Relaxed point defects in Li3AlSe3 (P2221)

Each is one defect in a periodic cell, named by the atoms that it adds and removes. Nearby atoms may have rearranged, and its site needn't be the most stable one. Unless it was free, the lattice is the bulk crystal's, which may come from another functional.

As in place of one Se atom (Al16AsLi48Se47, charge +3), loosely relaxed in r2SCAN+rVV10:
112
Lattice="0 0 -11.8111 11.6755 0 -5.9055 0 -16.783 0" pbc="T T T"
Li 11.668 -3.929 -16.237
Al 8.675 -12.982 -16.083
Li 8.661 -9.63 -16.13
Al 11.391 -15.476 -15.856
Se 7.424 -11.346 -14.905
Se 10.3 -8.421 -14.799
Se 7.416 -5.396 -14.751
Se 7.093 -0.063 -14.801
Se 10.184 -2.625 -14.684
Se 9.881 -14.262 -14.512
Li 5.929 -12.829 -13.392
Li 5.935 -9.713 -13.389
Li 8.741 -9.958 -13.272
Li 8.778 -6.99 -13.309
Li 5.85 -6.7 -13.32
Al 8.761 -3.995 -13.325
Al 5.8 -1.426 -13.326
Li 8.522 -15.786 -13.064
Li 11.5 -9.752 -13.118
Li 11.469 -12.984 -13.025
Se 7.32 -2.656 -11.966
Se 4.425 -11.276 -11.871
Se 4.278 -5.392 -11.887
Se 10.129 -5.367 -11.886
Se 1.493 -2.642 -11.891
Se 1.43 -8.427 -11.817
Se 7.285 -8.362 -11.821
Se 10.361 -0.108 -11.785
Se 4.505 -0.046 -11.827
Se 7.257 -14.114 -11.713
Se 10.09 -11.361 -11.721
As 0.837 -13.265 -10.798
Li 3.033 -9.677 -10.461
Al 5.881 -15.532 -10.389
Al 11.641 -15.519 -10.355
Al 8.712 -12.794 -10.359
Al 3.32 -12.66 -10.433
Li 0.027 -6.874 -10.353
Li 5.846 -6.871 -10.365
Li 2.93 -6.775 -10.35
Li 8.774 -6.768 -10.358
Li 5.948 -9.952 -10.333
Li 0.064 -9.934 -10.315
Li 8.78 -9.721 -10.333
Li 5.837 -3.91 -10.349
Li 11.656 -3.886 -10.298
Li 8.75 -1.385 -10.31
Li 2.906 -1.301 -10.323
Se 4.31 -14.25 -9.081
Se 10.087 -14.24 -9.066
Se 1.537 -11.748 -8.968
Se 7.449 -11.403 -8.854
Se 4.422 -8.408 -8.883
Se 7.161 -0.034 -8.874
Se 1.308 -16.765 -8.821
Se 10.313 -8.41 -8.845
Se 1.573 -5.381 -8.83
Se 7.432 -5.367 -8.82
Se 4.341 -2.64 -8.754
Se 10.214 -2.578 -8.656
Li 8.744 -9.806 -7.502
Li 8.723 -15.54 -7.393
Li 5.826 -12.898 -7.423
Li 5.847 -9.867 -7.425
Li 2.937 -9.758 -7.352
Li 2.926 -6.964 -7.405
Li 8.792 -6.968 -7.406
Li 0.019 -6.69 -7.4
Li 5.868 -6.726 -7.415
Al 2.937 -4.005 -7.393
Al 8.77 -3.98 -7.362
Al 0.005 -1.42 -7.37
Al 5.831 -1.372 -7.395
Li 2.874 -15.494 -7.342
Se 4.195 -11.403 -6.015
Se 7.301 -8.434 -5.956
Se 4.306 -5.4 -5.985
Se 10.141 -5.39 -5.965
Se 1.505 -2.673 -6.022
Se 7.332 -2.623 -6.02
Se 4.501 -16.774 -5.949
Se 10.429 -16.593 -5.878
Se 1.402 -8.379 -5.931
Se 1.464 -14.178 -5.759
Se 7.336 -14.162 -5.807
Se 10.608 -11.995 -5.734
Al 5.83 -15.482 -4.47
Al 2.935 -12.785 -4.507
Li 5.792 -10.047 -4.537
Li 2.938 -9.731 -4.49
Li 5.875 -6.901 -4.475
Li 8.783 -6.77 -4.462
Li 8.774 -1.253 -4.474
Li 0.028 -10.008 -4.414
Li 0.007 -6.874 -4.439
Li 2.937 -6.764 -4.445
Li 5.829 -3.91 -4.438
Li 2.876 -1.268 -4.446
Se 4.415 -14.061 -3.143
Se 1.651 -11.375 -3.029
Se 4.452 -8.382 -3.024
Se 1.304 -16.717 -2.89
Se 1.548 -5.401 -2.905
Se 4.285 -2.658 -2.868
Li 0.114 -12.992 -2.019
Li 3.23 -15.709 -1.784
Li 0.144 -9.858 -1.562
Li 2.984 -9.877 -1.555
Li 2.941 -7.002 -1.509
Li 0.01 -6.74 -1.48
Al 2.889 -4.006 -1.477
Al 0.036 -1.314 -1.393

As in place of one Se atom (Al16AsLi48Se47, charge +2, atomic moments summing to 0.5 μB), loosely relaxed in r2SCAN+rVV10:
112
Lattice="0 0 -11.8111 11.6755 0 -5.9055 0 -16.783 0" pbc="T T T"
Li 11.664 -9.95 -16.255
Li 11.664 -3.933 -16.237
Al 11.46 -15.417 -15.983
Se 7.372 -11.329 -14.872
Se 10.281 -8.404 -14.782
Se 7.11 -0.036 -14.783
Se 9.952 -14.15 -14.684
Se 7.417 -5.395 -14.742
Se 10.189 -2.618 -14.668
Li 5.953 -12.85 -13.383
Li 5.924 -9.746 -13.381
Li 8.719 -9.945 -13.291
Li 8.774 -6.991 -13.3
Li 5.844 -6.708 -13.308
Al 8.762 -3.994 -13.319
Al 5.812 -1.393 -13.306
Li 8.639 -15.667 -13.18
Li 11.5 -12.958 -13.11
Li 11.473 -9.747 -13.121
Se 7.321 -2.656 -11.956
Se 4.463 -11.308 -11.876
Se 4.272 -5.397 -11.867
Se 10.127 -5.367 -11.877
Se 1.497 -2.642 -11.893
Se 1.436 -8.424 -11.803
Se 7.273 -8.351 -11.82
Se 10.37 -0.052 -11.792
Se 4.523 -0.017 -11.795
Se 7.314 -14.148 -11.71
Se 10.088 -11.36 -11.741
As 1.135 -13.455 -11.027
Al 3.435 -12.805 -10.463
Li 5.925 -9.952 -10.355
Li 2.979 -9.802 -10.449
Al 5.951 -15.549 -10.35
Al 11.663 -15.472 -10.337
Al 8.724 -12.784 -10.349
Li 8.762 -9.72 -10.326
Li 0.017 -6.897 -10.344
Li 5.829 -6.9 -10.348
Li 2.918 -6.817 -10.349
Li 8.768 -6.777 -10.348
Li 5.843 -3.922 -10.338
Li 11.674 -3.901 -10.316
Li 8.794 -1.391 -10.334
Li 2.91 -1.294 -10.31
Se 1.499 -11.835 -9.195
Se 4.471 -14.246 -8.979
Se 10.133 -14.182 -9.022
Se 7.412 -11.382 -8.907
Se 4.387 -8.444 -8.889
Se 10.289 -8.397 -8.858
Se 7.221 -0.086 -8.858
Se 1.308 -16.733 -8.841
Se 1.574 -5.39 -8.827
Se 7.413 -5.387 -8.806
Se 4.352 -2.642 -8.744
Se 10.218 -2.627 -8.669
Li 11.55 -12.758 -7.643
Li 2.908 -15.486 -7.358
Li 8.735 -15.506 -7.389
Li 5.88 -12.84 -7.378
Li 8.802 -9.968 -7.402
Li 5.857 -9.857 -7.427
Li 2.92 -6.991 -7.403
Li 8.77 -7.017 -7.397
Li 5.855 -6.764 -7.397
Li 0.009 -6.705 -7.4
Al 2.934 -4.008 -7.394
Al 8.767 -4.009 -7.357
Al 0.009 -1.374 -7.379
Al 5.851 -1.381 -7.378
Li 2.924 -9.823 -7.35
Se 4.194 -11.399 -5.963
Se 4.292 -5.408 -5.981
Se 10.128 -5.414 -5.952
Se 1.503 -2.654 -6.035
Se 7.341 -2.647 -6.005
Se 10.41 -16.65 -5.897
Se 1.399 -8.4 -5.931
Se 7.273 -8.427 -5.941
Se 4.517 -0.006 -5.935
Se 1.474 -14.155 -5.773
Se 7.32 -14.153 -5.801
Se 10.184 -11.504 -5.821
Al 5.832 -15.469 -4.46
Al 2.911 -12.779 -4.463
Li 5.795 -10.016 -4.512
Li 2.915 -9.747 -4.451
Li 5.868 -6.919 -4.459
Li 8.762 -6.822 -4.451
Li 8.774 -1.251 -4.459
Al 8.681 -12.812 -4.392
Li 0.005 -10.017 -4.398
Li 8.759 -9.748 -4.43
Li 0 -6.897 -4.439
Li 2.934 -6.786 -4.436
Li 5.83 -3.923 -4.426
Li 2.898 -1.283 -4.439
Se 4.396 -14.08 -3.123
Se 1.593 -11.394 -2.989
Se 4.43 -8.378 -2.998
Se 1.313 -16.741 -2.905
Se 1.556 -5.401 -2.902
Se 4.306 -2.654 -2.842
Li 3.159 -15.653 -1.705
Li 2.967 -9.918 -1.533
Li 0.066 -9.808 -1.511
Li 2.932 -7.012 -1.492
Li 0.004 -6.749 -1.483
Al 2.898 -4.009 -1.467
Al 0.027 -1.331 -1.415
